Relaxed structures: amorphous C46N30Si16B8 at 2.898 g/cm³

A learned potential made each cell by melting and quenching, and DFT then relaxed it at 0 K.

A cell of the glass, at a fixed density (8 B, 46 C, 30 N and 16 Si atoms), relaxed in r2SCAN+rVV10:
100
Lattice="9.5259 0 0 0 9.5259 0 0 0 9.5259" pbc="T T T"
C 4.971 1.052 0.076
Si 6.89 4.607 0.085
C 3.147 8.871 0.167
C 1.761 9.007 0.337
N 3.677 3.481 0.395
B 5.943 2.092 0.673
C 4.085 0.295 0.838
C 1.88 5.101 0.917
N 2.543 6.057 0.893
C 1.676 1.784 0.98
C 8.515 9.105 1.023
C 1.233 0.529 1.118
C 6.268 8.119 1.055
C 0.917 4.171 1.417
B 5.482 5.784 1.489
N 6.931 5.37 1.559
C 7.262 8.903 1.638
C 1.052 2.816 1.691
N 9.431 4.847 1.821
C 0.054 0.146 1.894
N 5.655 2.541 2.016
Si 4.212 3.445 2.011
C 5.433 7.353 1.993
N 4.104 0.099 2.233
B 4.115 8.153 2.432
C 8.917 1.282 2.589
N 4.672 4.999 2.643
Si 8.107 5.153 2.666
C 0.216 2.389 2.794
C 0.538 8.632 2.875
C 7.066 9.396 2.94
C 9.264 7.583 3.013
N 3.266 2.609 3.119
C 7.738 1.102 3.171
N 3.166 7.527 3.229
N 8.435 6.749 3.25
Si 6.546 2.38 3.436
C 5.952 7.422 3.421
Si 4.013 1.161 3.635
Si 3.481 5.901 3.637
N 7.158 4.017 3.833
N 2.054 5.041 3.942
C 6.391 8.651 3.927
B 5.796 4.811 3.957
Si 1.982 8.507 4.027
C 0.49 2.76 4.063
Si 2.194 3.347 4.196
C 5.94 6.32 4.409
N 5.41 1.724 4.578
N 2.932 0.3 4.734
N 4.914 4.456 5.099
C 4.587 5.942 5.118
N 9.143 2.527 5.158
Si 1.189 5.786 5.24
N 1.23 7.481 5.163
N 8.973 9.262 5.189
N 9.041 5.266 5.317
C 6.292 8.972 5.338
Si 8.1 3.836 5.371
C 6.912 6.614 5.48
B 5.848 0.815 5.712
N 2.742 2.823 5.73
B 0.031 8.118 5.674
C 8.176 6.283 5.772
Si 9.201 1.055 6.094
Si 2.659 1.182 6.218
C 6.491 7.779 6.322
Si 5.268 3.421 6.399
C 4.281 6.656 6.379
N 2.211 5.404 6.547
N 6.983 3.583 6.6
C 8.801 7.233 6.728
N 1.177 0.92 6.905
C 3.065 6.426 6.99
C 5.226 7.456 7.037
Si 2.595 3.865 7.061
C 5.72 1.465 7.162
C 7.64 7.917 7.27
N 4.207 3.99 7.638
N 8.747 1.735 7.677
B 0.644 1.997 7.744
C 0.203 6.562 7.695
N 3.453 1.235 7.844
Si 7.22 2.359 7.818
C 2.658 7.243 8.037
C 4.748 1.131 8.158
N 1.515 3.108 8.179
C 9.055 5.635 8.32
C 1.267 7.341 8.306
C 5.049 7.864 8.361
N 8.267 4.776 8.607
C 7.575 8.227 8.587
C 3.658 7.975 8.744
B 4.396 4.354 9.026
Si 2.717 2.292 9.136
C 6.24 8.128 9.187
C 0.762 8.272 9.161
N 6.804 2.881 9.399
C 8.815 8.493 9.378
N 5.299 5.316 9.519

A cell of the glass, at a fixed density (8 B, 46 C, 30 N and 16 Si atoms), relaxed in r2SCAN+rVV10:
100
Lattice="9.5259 0 0 0 9.5259 0 0 0 9.5259" pbc="T T T"
C 8.817 0.646 0.065
N 9.167 7.696 0.161
C 5.938 9.111 0.228
N 1.29 5.988 0.349
Si 2.348 9.29 0.297
C 5.954 0.977 0.544
N 8.347 5.335 0.645
N 3.005 1.313 0.704
N 3.501 5.907 1.089
C 9.483 2.665 1.161
C 8.872 1.341 1.272
B 5.586 8.195 1.392
Si 0.516 7.247 1.643
Si 2.102 5.153 1.676
N 5.826 6.78 1.708
N 1.469 8.758 1.705
B 4.618 5.979 1.919
Si 7.415 6.038 1.898
N 2.059 3.514 2.024
B 5.727 1.076 2.085
Si 3.168 2.174 2.128
Si 5.703 3.791 2.189
C 0.655 3.171 2.253
N 4.99 9.135 2.358
N 8.452 7.27 2.528
C 8.465 0.861 2.593
N 4.87 2.295 2.593
N 7.161 4.569 2.831
N 1.268 6.089 2.763
N 4.539 4.881 2.925
C 7.044 1.047 3.093
Si 1.576 9.465 3.271
N 2.799 1.131 3.43
C 0.246 3.281 3.638
C 5.37 8.698 3.558
C 9.401 0.721 3.695
B 8.353 7.384 3.953
C 6.559 9.436 4.017
Si 8.021 3.796 4.14
C 7.113 2.237 4.163
Si 1.24 6.553 4.319
N 4.796 7.763 4.331
N 1.865 8.179 4.347
C 0.346 2.13 4.394
Si 4.05 1.568 4.571
Si 4.326 4.852 4.621
C 7.642 8.587 4.697
N 9.119 6.474 4.826
C 8.77 0.044 4.868
C 5.795 0.639 5.116
Si 3.261 7.696 5.144
N 3.993 3.252 5.164
C 6.534 1.892 5.333
N 2.679 5.952 5.257
B 5.755 6.997 5.336
N 5.43 5.692 5.517
C 0.245 1.963 5.784
N 7.927 4.298 5.933
C 6.808 8.057 5.931
C 9.068 0.75 6.005
N 3.117 1.159 6.087
C 5.883 9.238 6.218
Si 8.717 5.8 6.338
Si 3.115 2.816 6.563
N 1.664 3.729 6.575
C 6.515 2.456 6.668
N 3.093 8.399 6.71
Si 2.024 5.368 6.841
C 0.6 2.827 6.855
C 7.188 3.629 6.944
C 2.858 0.184 6.97
C 7.649 7.734 7.14
C 8.766 0.42 7.291
N 0.601 6.073 7.272
C 5.762 0.218 7.481
C 6.054 1.583 7.748
C 7.739 6.439 7.773
C 8.341 8.725 7.77
B 3.536 7.564 7.901
N 3.177 5.877 8.005
C 0.061 2.54 8.135
C 5.095 7.477 8.097
N 2.444 0.617 8.183
N 3.63 2.894 8.224
C 6.704 5.644 8.21
C 9.065 1.275 8.329
C 4.391 5.188 8.283
C 5.443 6.155 8.345
C 7.063 4.206 8.414
C 5.699 8.735 8.459
C 4.572 3.886 8.624
B 3.083 1.753 8.877
Si 9.346 6.157 8.862
C 6.025 1.975 9.103
N 2.865 7.882 9.163
C 8.693 8.775 9.176
C 9.369 3.318 9.335
C 5.889 3.468 9.29
C 8.34 4.261 9.292
B 2.689 6.488 9.509

A cell of the glass, at a fixed density (8 B, 46 C, 30 N and 16 Si atoms), relaxed in r2SCAN+rVV10:
100
Lattice="9.5259 0 0 0 9.5259 0 0 0 9.5259" pbc="T T T"
Si 2.437 6.766 0.031
N 1.178 3.601 0.165
C 9.305 7.609 0.188
N 6.609 2.617 0.26
C 8.752 5.121 0.412
C 7.337 9.342 0.351
N 3.816 0.689 0.578
C 4.9 9.506 0.718
N 3.968 3.585 0.756
C 6.385 6.314 0.814
B 9.476 3.838 0.862
N 1.635 1.366 1.136
Si 2.45 2.883 1.057
C 8.839 6.491 1.137
B 2.575 0.329 1.191
Si 9.495 1.316 1.399
N 5.151 6.353 1.457
C 7.435 6.774 1.536
N 2.543 5.838 1.585
N 8.794 2.879 1.758
N 5.073 8.814 1.869
Si 7.022 2.754 1.995
Si 4.302 4.909 1.973
N 2.385 8.707 2.077
Si 7.41 9.253 2.275
C 1.458 5.515 2.375
N 9.169 9.438 2.358
C 0.22 6.428 2.525
B 5.434 7.426 2.489
N 5.938 3.912 2.583
N 2.44 3.293 2.778
C 7.042 7.472 2.802
Si 0.855 8.292 2.764
N 6.785 1.284 2.926
Si 3.786 8.994 3.01
C 1.465 4.263 3.063
N 3.99 0.99 3.74
C 8.824 5.999 3.709
N 4.261 5.04 3.779
N 4.521 7.638 3.842
C 0.455 3.86 3.938
B 5.324 4.008 3.859
Si 2.65 2.051 4.022
C 7.617 6.751 3.976
C 0.944 1.395 4.326
Si 5.662 1.397 4.262
C 8.996 4.772 4.353
C 0.187 2.537 4.504
N 1.405 8.524 4.483
C 0.656 0.146 4.934
N 5.469 3.011 4.941
Si 3.763 6.249 4.9
C 6.911 6.743 5.165
Si 5.619 8.059 5.222
C 1.108 7.464 5.341
N 6.164 0.158 5.397
C 8.314 4.106 5.448
N 2.007 6.414 5.408
C 8.688 2.731 5.516
N 2.836 2.691 5.577
C 9.309 9.253 5.911
Si 4.29 3.293 6.178
C 0.019 7.854 6.153
N 4.412 7.518 6.32
N 3.918 5.064 6.416
C 7.801 4.772 6.545
C 7.462 6.194 6.466
B 6.835 0.286 6.747
C 8.42 1.973 6.665
B 1.831 2.657 6.658
Si 2.171 5.339 6.751
C 8.468 0.474 6.885
C 8.516 7.197 6.896
N 1.318 3.918 7.073
N 1.414 1.597 7.446
C 3.365 0.152 7.531
B 3.772 8.194 7.494
C 4.446 0.984 7.631
Si 4.82 6.203 7.598
N 4.521 2.44 7.694
C 1.946 0.462 7.77
C 7.941 2.717 7.777
C 7.836 4.112 7.764
C 6.639 6.685 7.781
C 5.797 0.384 7.941
C 7.72 7.65 7.921
C 9.033 0.087 8.337
N 1.832 5.674 8.394
C 0.979 9.133 8.425
B 1.339 4.346 8.48
N 5.463 4.892 8.532
N 3.777 7.248 8.565
C 7.625 2.124 9.005
C 7.821 4.936 8.977
C 6.585 5.709 8.982
C 8.261 8.447 9.011
Si 5.128 3.315 9.08
C 6.002 0.037 9.264
C 1.046 7.988 9.28
C 8.372 0.969 9.428
